Relaxed crystal structures

NdNi6Ge4 (P-6m2), relaxed in r2SCAN:
{"group": "P-6m2", "cell": {"a": 6.764, "c": 3.817}, "sites": [["Nd", "1a", 0, 0, 0], ["Ni", "3j", 0.5374, 0.4626, 0], ["Ni", "3k", 0.2074, 0.7926, 0.5], ["Ge", "1c", "1/3", "2/3", 0], ["Ge", "3k", 0.8051, 0.1949, 0.5]]}

NdCo3Ni3Ge4 (P-6m2), no spin, relaxed in r2SCAN:
{"group": "P-6m2", "cell": {"a": 6.781, "c": 3.732}, "sites": [["Nd", "1a", 0, 0, 0], ["Co", "3j", 0.5365, 0.4635, 0], ["Ni", "3k", 0.2064, 0.7936, 0.5], ["Ge", "1c", "1/3", "2/3", 0], ["Ge", "3k", 0.8019, 0.1981, 0.5]]}

Nd2Co6Ni6Ge8H (P3m1), no spin, relaxed in r2SCAN:
{"group": "P3m1", "cell": {"a": 6.81, "c": 7.488}, "sites": [["Nd", "1a", 0, 0, 0], ["Nd", "1a", 0, 0, 0.5046], ["Co", "3d", 0.5347, 0.4653, -0.0004], ["Co", "3d", 0.5371, 0.4629, 0.4998], ["Ni", "3d", 0.2065, 0.7935, 0.2505], ["Ni", "3d", 0.2066, 0.7934, 0.7511], ["Ge", "1b", "1/3", "2/3", 0.001], ["Ge", "1b", "1/3", "2/3", 0.5008], ["Ge", "3d", 0.8065, 0.1935, 0.2561], ["Ge", "3d", 0.8028, 0.1972, 0.7488], ["H", "1c", "2/3", "1/3", 0.0508]]}

Nd2Ni12Ge8H (P3m1), no spin, relaxed in r2SCAN:
{"group": "P3m1", "cell": {"a": 6.795, "c": 7.672}, "sites": [["Nd", "1a", 0, 0, 0], ["Nd", "1a", 0, 0, 0.5057], ["Ni", "3d", 0.5357, 0.4643, -0.0011], ["Ni", "3d", 0.538, 0.462, 0.4997], ["Ni", "3d", 0.2077, 0.7923, 0.2506], ["Ni", "3d", 0.2076, 0.7924, 0.7517], ["Ge", "1b", "1/3", "2/3", 0.0013], ["Ge", "1b", "1/3", "2/3", 0.5011], ["Ge", "3d", 0.8106, 0.1894, 0.2576], ["Ge", "3d", 0.8059, 0.1941, 0.7484], ["H", "1c", "2/3", "1/3", 0.0577]]}

LiNd2Ni11Ge8 (Amm2), no spin, relaxed in r2SCAN:
{"group": "Amm2", "cell": {"a": 7.692, "b": 6.825, "c": 11.663}, "sites": [["Li", "2a", 0, 0, 0], ["Nd", "2a", 0, 0, 0.4676], ["Nd", "2b", 0.5, 0, 0.4578], ["Ni", "2b", 0.5, 0, 0.0064], ["Ni", "4c", 0.2554, 0, 0.6742], ["Ni", "4d", 0, 0.1942, 0.1923], ["Ni", "4e", 0.5, 0.1951, 0.199], ["Ni", "8f", 0.249, 0.1894, 0.8607], ["Ge", "2a", 0, 0, 0.7905], ["Ge", "2b", 0.5, 0, 0.8017], ["Ge", "4c", 0.2458, 0, 0.2664], ["Ge", "8f", 0.2574, 0.215, 0.0644]]}

Nd2Ni11BeGe8 (Amm2), no spin, relaxed in r2SCAN:
{"group": "Amm2", "cell": {"a": 7.674, "b": 6.767, "c": 11.675}, "sites": [["Nd", "2a", 0, 0, 0], ["Nd", "2b", 0.5, 0, 0.0075], ["Ni", "2a", 0, 0, 0.547], ["Ni", "4c", 0.2449, 0, 0.2143], ["Ni", "4d", 0, 0.1939, 0.7396], ["Ni", "4e", 0.5, 0.1877, 0.726], ["Ni", "8f", 0.2557, 0.1867, 0.4034], ["Be", "2b", 0.5, 0, 0.5396], ["Ge", "2a", 0, 0, 0.343], ["Ge", "2b", 0.5, 0, 0.3303], ["Ge", "4c", 0.253, 0, 0.8096], ["Ge", "8f", 0.244, 0.2123, 0.6037]]}

NdNi6Ge4 (P-6m2), relaxed in LDA:
{"group": "P-6m2", "cell": {"a": 6.669, "c": 3.755}, "sites": [["Nd", "1a", 0, 0, 0], ["Ni", "3j", 0.5374, 0.4626, 0], ["Ni", "3k", 0.2073, 0.7927, 0.5], ["Ge", "1c", "1/3", "2/3", 0], ["Ge", "3k", 0.8056, 0.1944, 0.5]]}
